Relaxed crystal structures

BaLa2Ga2As4 (R-3m), relaxed in r2SCAN:
{"group": "R-3m", "cell": {"a": 4.284, "c": 48.03}, "sites": [["Ba", "3a", 0, 0, 0], ["La", "6c", 0, 0, 0.254], ["Ga", "6c", 0, 0, 0.4746], ["As", "6c", 0, 0, 0.1223], ["As", "6c", 0, 0, 0.3791]]}

BaLa2Ga2As4 (P21/c), relaxed in r2SCAN:
{"group": "P2_1/c", "cell": {"a": 7.619, "b": 18.624, "c": 7.616, "beta": 111.54}, "sites": [["Ba", "4e", 0.7186, 0.1878, 0.5], ["La", "4e", 0.2411, 0.0605, 0.502], ["La", "4e", 0.7514, 0.0648, 0.0061], ["Ga", "4e", 0.1955, 0.2397, 0.083], ["Ga", "4e", 0.2896, 0.1284, 0.9725], ["As", "4e", 0.012, 0.1918, 0.2789], ["As", "4e", 0.4644, 0.1749, 0.7691], ["As", "4e", 0.4926, 0.0503, 0.2418], ["As", "4e", 0.0073, 0.0563, 0.7594]]}

BaLa2Ga2As4 (P-1), relaxed in r2SCAN:
{"group": "P-1", "cell": {"a": 8.925, "b": 8.935, "c": 9.243, "alpha": 58.94, "beta": 58.72, "gamma": 89.82}, "sites": [["Ba", "1c", 0, 0.5, 0], ["Ba", "1e", 0.5, 0.5, 0], ["La", "1b", 0, 0, 0.5], ["La", "1f", 0.5, 0, 0.5], ["La", "1g", 0, 0.5, 0.5], ["La", "1h", 0.5, 0.5, 0.5], ["Ga", "2i", 0.0616, 0.9533, 0.0979], ["Ga", "2i", 0.4528, 0.051, 0.1068], ["As", "2i", 0.2549, 0.2272, 0.0137], ["As", "2i", 0.2536, 0.7653, 0.0004], ["As", "2i", 0.7642, 0.7537, 0.4847], ["As", "2i", 0.2581, 0.7606, 0.49]]}

BaLa2Ga2As4 (P-1), relaxed in r2SCAN:
{"group": "P-1", "cell": {"a": 7.596, "b": 37.384, "c": 7.638, "alpha": 90.42, "beta": 111.78, "gamma": 89.64}, "sites": [["Ba", "2i", 0.4202, 0.0279, 0.7209], ["Ba", "2i", 0.4244, 0.1026, 0.2257], ["Ba", "2i", 0.56, 0.1602, 0.7674], ["Ba", "2i", 0.5482, 0.2277, 0.254], ["La", "2i", 0.0151, 0.2914, 0.2418], ["La", "2i", 0.5039, 0.2916, 0.7398], ["La", "2i", 0.0056, 0.3535, 0.747], ["La", "2i", 0.5023, 0.3524, 0.2445], ["La", "2i", 0.0015, 0.4107, 0.247], ["La", "2i", 0.5029, 0.4109, 0.7473], ["La", "2i", 0.0006, 0.4707, 0.7489], ["La", "2i", 0.5009, 0.4708, 0.2495], ["Ga", "2i", 0.9457, 0.0563, 0.3685], ["Ga", "2i", 0.0589, 0.004, 0.2388], ["Ga", "2i", 0.9494, 0.0751, 0.8729], ["Ga", "2i", 0.0567, 0.1264, 0.7428], ["Ga", "2i", 0.053, 0.1925, 0.1497], ["Ga", "2i", 0.9432, 0.1384, 0.2683], ["Ga", "2i", 0.0582, 0.2072, 0.6454], ["Ga", "2i", 0.962, 0.26, 0.7711], ["As", "2i", 0.7453, 0.0466, 0.5584], ["As", "2i", 0.2089, 0.0281, 0.0233], ["As", "2i", 0.7512, 0.0871, 0.0613], ["As", "2i", 0.2048, 0.103, 0.5213], ["As", "2i", 0.2476, 0.1755, 0.9531], ["As", "2i", 0.7976, 0.1604, 0.4924], ["As", "2i", 0.2507, 0.224, 0.4589], ["As", "2i", 0.7838, 0.2353, 0.9651], ["As", "2i", 0.7545, 0.2973, 0.5002], ["As", "2i", 0.2512, 0.2936, 0.9878], ["As", "2i", 0.2545, 0.3512, 0.4956], ["As", "2i", 0.7504, 0.3504, -0.0048], ["As", "2i", 0.7504, 0.4119, 0.4956], ["As", "2i", 0.253, 0.4121, -0.0007], ["As", "2i", 0.2501, 0.4698, 0.4991], ["As", "2i", 0.751, 0.4699, -0.0009]]}

BaLa2Ga2As4 (C2/c), relaxed in r2SCAN:
{"group": "C2/c", "cell": {"a": 9.412, "b": 16.894, "c": 7.427, "beta": 122.51}, "sites": [["Ba", "4e", 0, 0.5647, 0.25], ["La", "4e", 0, 0.818, 0.25], ["La", "4e", 0, 0.3101, 0.25], ["Ga", "8f", 0.1517, 0.0628, 0.3416], ["As", "8f", 0.248, 0.0654, 0.7373], ["As", "8f", 0.2485, 0.192, 0.2533]]}

BaLa2Ga2As4 (P-1), relaxed in r2SCAN:
{"group": "P-1", "cell": {"a": 7.601, "b": 18.708, "c": 7.633, "alpha": 90.82, "beta": 111.74, "gamma": 89.47}, "sites": [["Ba", "2i", 0.553, 0.0606, 0.7617], ["Ba", "2i", 0.5451, 0.1912, 0.2516], ["La", "2i", 0.0126, 0.3198, 0.2427], ["La", "2i", 0.5014, 0.3198, 0.7395], ["La", "2i", 0.0035, 0.4443, 0.75], ["La", "2i", 0.4992, 0.4418, 0.2472], ["Ga", "2i", 0.0505, 0.1236, 0.1479], ["Ga", "2i", 0.9465, 0.0162, 0.2639], ["Ga", "2i", 0.0587, 0.1499, 0.6486], ["Ga", "2i", 0.9611, 0.2568, 0.77], ["As", "2i", 0.2409, 0.083, 0.9519], ["As", "2i", 0.7987, 0.0566, 0.4924], ["As", "2i", 0.2481, 0.1863, 0.4591], ["As", "2i", 0.782, 0.2085, 0.9645], ["As", "2i", 0.7533, 0.3314, 0.5002], ["As", "2i", 0.2491, 0.3243, 0.9887], ["As", "2i", 0.2538, 0.4386, 0.4998], ["As", "2i", 0.7467, 0.4368, 0.9958]]}

BaLa2Ga2As4 (Pc), relaxed in r2SCAN:
{"group": "Pc", "cell": {"a": 7.594, "b": 37.176, "c": 7.653, "beta": 111.72}, "sites": [["Ba", "2a", 0.42, 0.0397, 0.221], ["Ba", "2a", 0.5873, 0.091, 0.7763], ["Ba", "2a", 0.5702, 0.1675, 0.2606], ["Ba", "2a", 0.4354, 0.2214, 0.743], ["La", "2a", -0.039, 0.2925, 0.8001], ["La", "2a", 0.4574, 0.2917, 0.2879], ["La", "2a", -0.0452, 0.3517, 0.2947], ["La", "2a", 0.4567, 0.3507, 0.7973], ["La", "2a", -0.0443, 0.4108, 0.7959], ["La", "2a", 0.4564, 0.4109, 0.2973], ["La", "2a", -0.0439, 0.4701, 0.2968], ["La", "2a", 0.4556, 0.4703, 0.7965], ["Ga", "2a", 0.9486, 0.0107, 0.8731], ["Ga", "2a", 0.0621, 0.0621, 0.7371], ["Ga", "2a", 0.0613, 0.1209, 0.1283], ["Ga", "2a", 0.9463, 0.0693, 0.2634], ["Ga", "2a", 0.0591, 0.1434, 0.6294], ["Ga", "2a", 0.9552, 0.1957, 0.768], ["Ga", "2a", 0.9238, 0.2557, 0.339], ["Ga", "2a", 0.0516, 0.2032, 0.226], ["As", "2a", 0.7457, 0.0182, 0.0616], ["As", "2a", 0.2097, 0.0359, 0.524], ["As", "2a", 0.262, 0.1124, 0.9367], ["As", "2a", 0.8012, 0.0957, 0.4797], ["As", "2a", 0.2519, 0.1524, 0.4343], ["As", "2a", 0.8031, 0.1667, 0.9704], ["As", "2a", 0.7261, 0.2374, 0.5329], ["As", "2a", 0.2169, 0.2298, 0.0281], ["As", "2a", 0.7105, 0.2906, 0.0526], ["As", "2a", 0.2006, 0.2938, 0.542], ["As", "2a", 0.7031, 0.351, 0.5465], ["As", "2a", 0.2082, 0.3518, 0.0478], ["As", "2a", 0.7041, 0.4109, 0.045], ["As", "2a", 0.2071, 0.4107, 0.5487], ["As", "2a", 0.7062, 0.4703, 0.5471], ["As", "2a", 0.2051, 0.4702, 0.0467]]}

BaLa2Ga2As4 (P-1), relaxed in r2SCAN:
{"group": "P-1", "cell": {"a": 7.617, "b": 10.264, "c": 7.694, "alpha": 70.26, "beta": 111.82, "gamma": 82.27}, "sites": [["Ba", "2i", 0.4041, 0.1115, 0.6941], ["La", "2i", 0.8012, 0.3856, 0.5688], ["La", "2i", 0.3036, 0.3756, 0.0696], ["Ga", "2i", 0.8274, 0.2301, 0.202], ["Ga", "2i", 0.0332, 0.0172, 0.2116], ["As", "2i", 0.6706, 0.1544, 0.4466], ["As", "2i", 0.1514, 0.1344, 0.9494], ["As", "2i", 0.557, 0.3807, 0.8314], ["As", "2i", 0.0369, 0.3873, 0.3086]]}

BaLa2Ga2As4 (Pc), relaxed in r2SCAN:
{"group": "Pc", "cell": {"a": 7.6, "b": 18.577, "c": 7.668, "beta": 111.85}, "sites": [["Ba", "2a", 0.5702, 0.0715, 0.2606], ["Ba", "2a", 0.4427, 0.1822, 0.7483], ["La", "2a", 0.9665, 0.3226, 0.8042], ["La", "2a", 0.463, 0.3209, 0.2924], ["La", "2a", 0.9602, 0.4415, 0.2983], ["La", "2a", 0.4628, 0.4393, 0.8027], ["Ga", "2a", 0.0659, 0.023, 0.6368], ["Ga", "2a", 0.9614, 0.1276, 0.7737], ["Ga", "2a", 0.9298, 0.2495, 0.3449], ["Ga", "2a", 0.0566, 0.1455, 0.2309], ["As", "2a", 0.2556, 0.0446, 0.4391], ["As", "2a", 0.8105, 0.0711, 0.9803], ["As", "2a", 0.7325, 0.2114, 0.537], ["As", "2a", 0.2226, 0.1971, 0.0321], ["As", "2a", 0.7164, 0.3192, 0.0577], ["As", "2a", 0.2057, 0.3262, 0.5474], ["As", "2a", 0.7068, 0.4394, 0.5495], ["As", "2a", 0.215, 0.4412, 0.0544]]}
